Relaxed structures: Pm-3m LaCd(111) on P63mc AlN(11-20)

2 cells of LaCd(111) on 2 of AlN(11-20), with [10-1] along [1-100]; the film is strained by +4.0% and −2.7% in the plane and −0.4% along its normal. The learned potential PET-MAD placed the film on the substrate, for up to three pairs of terminations. DFT then relaxed up to 6 Å on each side of the interface, with the rest of the substrate held and the rest of the film rigid, and the same atoms of each slab alone.

The interface (48 Al, 12 Cd, 12 La and 48 N atoms), relaxed in r2SCAN+rVV10:
120
Lattice="0 5.3721 0 -9.9436 0 0 0 0 44.8" pbc="T T F"
N -6.837 0.896 6.895
N -1.865 0.896 6.895
N -9.321 4.478 6.896
N -4.349 4.478 6.896
Al -5.074 0.734 7.066
Al -0.103 0.734 7.066
Al -7.559 4.64 7.063
Al -2.587 4.64 7.063
N -9.352 1.79 8.415
Al -7.456 1.804 8.378
N -4.381 1.79 8.415
Al -2.484 1.804 8.378
N -6.867 3.582 8.413
Al -4.971 3.568 8.377
N -1.895 3.582 8.413
Al 0.001 3.568 8.377
N -6.881 0.905 9.971
Al -4.981 0.891 9.99
N -1.909 0.905 9.971
Al -0.009 0.891 9.99
N -9.366 4.468 9.97
Al -7.466 4.482 9.989
N -4.394 4.468 9.97
Al -2.494 4.482 9.989
N -9.361 1.79 11.523
Al -7.466 1.794 11.525
N -4.389 1.79 11.523
Al -2.494 1.794 11.525
N -6.876 3.582 11.523
Al -4.98 3.579 11.525
N -1.904 3.582 11.523
Al -0.009 3.579 11.525
N -6.878 0.895 13.072
Al -4.98 0.895 13.072
N -1.906 0.895 13.072
Al -0.008 0.895 13.072
N -9.364 4.477 13.072
Al -7.466 4.477 13.072
N -4.392 4.477 13.072
Al -2.494 4.477 13.072
N -9.364 1.791 14.623
Al -7.466 1.791 14.623
N -4.392 1.791 14.623
Al -2.494 1.791 14.623
N -6.878 3.581 14.623
Al -4.98 3.581 14.623
N -1.906 3.581 14.623
Al -0.008 3.581 14.623
N -6.878 0.895 16.173
Al -4.98 0.895 16.173
N -1.906 0.895 16.173
Al -0.008 0.895 16.173
N -9.364 4.477 16.173
Al -7.466 4.477 16.173
N -4.392 4.477 16.173
Al -2.494 4.477 16.173
N -9.364 1.791 17.724
Al -7.466 1.791 17.724
N -4.392 1.791 17.724
Al -2.494 1.791 17.724
N -6.878 3.581 17.724
Al -4.98 3.581 17.724
N -1.906 3.581 17.724
Al -0.008 3.581 17.724
N -6.885 0.9 19.289
Al -4.988 0.899 19.283
N -1.909 0.889 19.264
Al -0.009 0.895 19.282
N -9.363 4.477 19.276
Al -7.469 4.476 19.284
N -4.402 4.479 19.277
Al -2.503 4.477 19.257
N -9.373 1.791 20.84
N -4.404 1.79 20.84
Al -2.502 1.781 20.81
N -6.887 3.585 20.844
Al -4.996 3.581 20.828
N -1.912 3.565 20.771
Al -0.016 3.582 20.826
Al -7.478 1.793 20.85
N -1.912 0.84 22.336
Al -2.507 4.442 22.316
N -6.888 0.894 22.416
Al -4.999 0.91 22.415
Al -0.018 0.901 22.407
N -9.348 4.495 22.373
Al -7.467 4.474 22.416
N -4.404 4.495 22.375
N -1.855 3.442 23.706
Al -2.54 1.747 23.847
N -4.409 1.817 23.946
Al -4.987 3.6 23.911
Al -0.032 3.603 23.898
N -9.374 1.802 23.96
Al -7.487 1.767 23.984
N -6.874 3.569 23.963
Cd -2.575 4.502 25.509
La -0.139 1.392 26.189
La -7.289 4.167 26.201
La -4.569 1.474 26.32
Cd -7.472 1.464 28.634
La -2.557 4.093 28.556
Cd -5.849 4.102 29.192
Cd -0.94 1.424 29.533
La -4.346 1.41 30.392
La -9.035 4.115 30.381
Cd -7.399 1.42 31.678
Cd -2.427 4.106 31.678
La -0.77 1.42 32.801
La -5.742 4.106 32.801
Cd -4.041 1.42 33.906
Cd -9.012 4.106 33.906
La -7.318 1.413 34.951
La -2.346 4.099 34.951
Cd -0.664 1.41 36.297
Cd -5.635 4.097 36.297
La -3.916 1.408 37.195
La -8.888 4.094 37.195
Cd -7.113 1.409 38.07
Cd -2.141 4.095 38.07

The strained slab of Pm-3m LaCd(111) alone (12 Cd and 12 La atoms), relaxed in r2SCAN+rVV10:
24
Lattice="0 5.3721 0 -9.9436 0 0 0 0 25.6" pbc="T T F"
La -1.479 1.397 6.886
La -6.45 4.083 6.886
Cd -4.72 1.398 7.742
Cd -9.692 4.083 7.742
La -7.903 1.398 8.934
La -2.93 4.085 8.934
Cd -1.2 1.399 10.097
Cd -6.172 4.085 10.096
La -4.426 1.4 11.113
La -9.397 4.086 11.113
Cd -7.663 1.4 12.295
Cd -2.692 4.086 12.295
La -1.034 1.4 13.418
La -6.006 4.086 13.418
Cd -4.305 1.401 14.523
Cd -9.277 4.087 14.523
La -7.582 1.393 15.567
La -2.61 4.079 15.567
Cd -0.928 1.391 16.914
Cd -5.9 4.077 16.914
La -4.18 1.388 17.812
La -9.152 4.074 17.812
Cd -7.378 1.389 18.686
Cd -2.406 4.075 18.686

The interface (48 Al, 12 Cd, 12 La and 48 N atoms), relaxed in r2SCAN+rVV10:
120
Lattice="0 5.3721 0 -9.9436 0 0 0 0 44.8" pbc="T T F"
N -6.837 0.896 7.028
N -1.865 0.896 7.028
N -9.321 4.478 7.029
N -4.349 4.478 7.029
Al -5.074 0.734 7.199
Al -0.103 0.734 7.199
Al -7.559 4.64 7.196
Al -2.587 4.64 7.196
N -9.352 1.79 8.549
Al -7.456 1.804 8.511
N -4.381 1.79 8.549
Al -2.484 1.804 8.511
N -6.867 3.582 8.547
Al -4.971 3.568 8.51
N -1.895 3.582 8.547
Al 0.001 3.568 8.51
N -6.881 0.905 10.104
Al -4.981 0.891 10.123
N -1.909 0.905 10.104
Al -0.009 0.891 10.123
N -9.366 4.468 10.104
Al -7.466 4.482 10.122
N -4.394 4.468 10.104
Al -2.494 4.482 10.122
N -9.361 1.79 11.656
Al -7.466 1.794 11.659
N -4.389 1.79 11.656
Al -2.494 1.794 11.659
N -6.876 3.582 11.656
Al -4.98 3.579 11.658
N -1.904 3.582 11.656
Al -0.009 3.579 11.658
N -6.878 0.895 13.205
Al -4.98 0.895 13.205
N -1.906 0.895 13.205
Al -0.008 0.895 13.205
N -9.364 4.477 13.205
Al -7.466 4.477 13.205
N -4.392 4.477 13.205
Al -2.494 4.477 13.205
N -9.364 1.791 14.756
Al -7.466 1.791 14.756
N -4.392 1.791 14.756
Al -2.494 1.791 14.756
N -6.878 3.581 14.756
Al -4.98 3.581 14.756
N -1.906 3.581 14.756
Al -0.008 3.581 14.756
N -6.878 0.895 16.306
Al -4.98 0.895 16.306
N -1.906 0.895 16.306
Al -0.008 0.895 16.306
N -9.364 4.477 16.306
Al -7.466 4.477 16.306
N -4.392 4.477 16.306
Al -2.494 4.477 16.306
N -9.364 1.791 17.857
Al -7.466 1.791 17.857
N -4.392 1.791 17.857
Al -2.494 1.791 17.857
N -6.878 3.581 17.857
Al -4.98 3.581 17.857
N -1.906 3.581 17.857
Al -0.008 3.581 17.857
N -6.877 0.895 19.413
Al -4.978 0.902 19.414
N -1.905 0.896 19.411
Al -0.007 0.891 19.415
N -9.364 4.469 19.416
Al -7.467 4.475 19.407
N -4.39 4.484 19.402
Al -2.492 4.477 19.407
N -1.901 3.576 20.949
N -9.361 1.771 20.981
Al -7.464 1.787 20.963
N -4.394 1.809 20.964
Al -2.494 1.79 20.965
N -6.878 3.579 20.953
Al -4.98 3.598 20.951
Al -0.009 3.564 20.967
N -6.869 0.87 22.524
Al -4.972 0.938 22.539
N -1.903 0.879 22.517
Al -0.015 0.866 22.541
N -9.356 4.454 22.533
Al -7.47 4.463 22.517
N -4.364 4.534 22.479
Al -2.471 4.462 22.517
Al -7.488 1.811 24
N -6.821 3.519 23.97
N -1.858 3.516 24.001
Al -4.985 3.662 23.984
N -9.348 1.734 24.098
Al -2.522 1.781 24.056
N -4.401 1.873 24.066
Al -0.018 3.521 24.066
Cd -2.842 4.661 25.784
Cd -7.747 3.903 26.023
La -9.89 0.951 26.308
La -4.718 1.925 26.427
Cd -6.987 0.364 28.028
Cd -1.82 3.021 28.052
La -3.563 0.127 29.022
La -8.542 3.079 29.084
Cd -0.363 0.33 29.917
Cd -5.282 2.842 30.041
La -7.01 0.256 31.28
La -2.038 2.942 31.28
Cd -3.695 0.256 32.402
Cd -8.667 2.942 32.402
La -0.484 0.248 33.501
La -5.456 2.934 33.501
Cd -7.216 0.249 34.605
Cd -2.244 2.935 34.605
La -4.006 0.235 35.756
La -8.977 2.921 35.756
Cd -0.825 0.228 36.824
Cd -5.797 2.914 36.824
La -7.538 0.217 37.773
La -2.566 2.903 37.773

The strained slab of Pm-3m LaCd(111) alone (12 Cd and 12 La atoms), relaxed in r2SCAN+rVV10:
24
Lattice="0 5.3721 0 -9.9436 0 0 0 0 25.6" pbc="T T F"
Cd -3.28 0.199 6.883
Cd -8.256 2.896 6.881
La -0.088 0.21 7.723
La -5.059 2.888 7.724
Cd -6.787 0.202 8.671
Cd -1.815 2.895 8.674
La -3.502 0.21 10.029
La -8.471 2.891 10.026
Cd -0.24 0.206 11.016
Cd -5.213 2.894 11.016
La -6.92 0.208 12.183
La -1.948 2.894 12.183
Cd -3.606 0.208 13.305
Cd -8.578 2.894 13.305
La -0.395 0.201 14.404
La -5.366 2.886 14.404
Cd -7.127 0.201 15.508
Cd -2.155 2.887 15.508
La -3.916 0.187 16.659
La -8.888 2.873 16.659
Cd -0.736 0.179 17.727
Cd -5.707 2.866 17.727
La -7.449 0.169 18.676
La -2.477 2.855 18.676
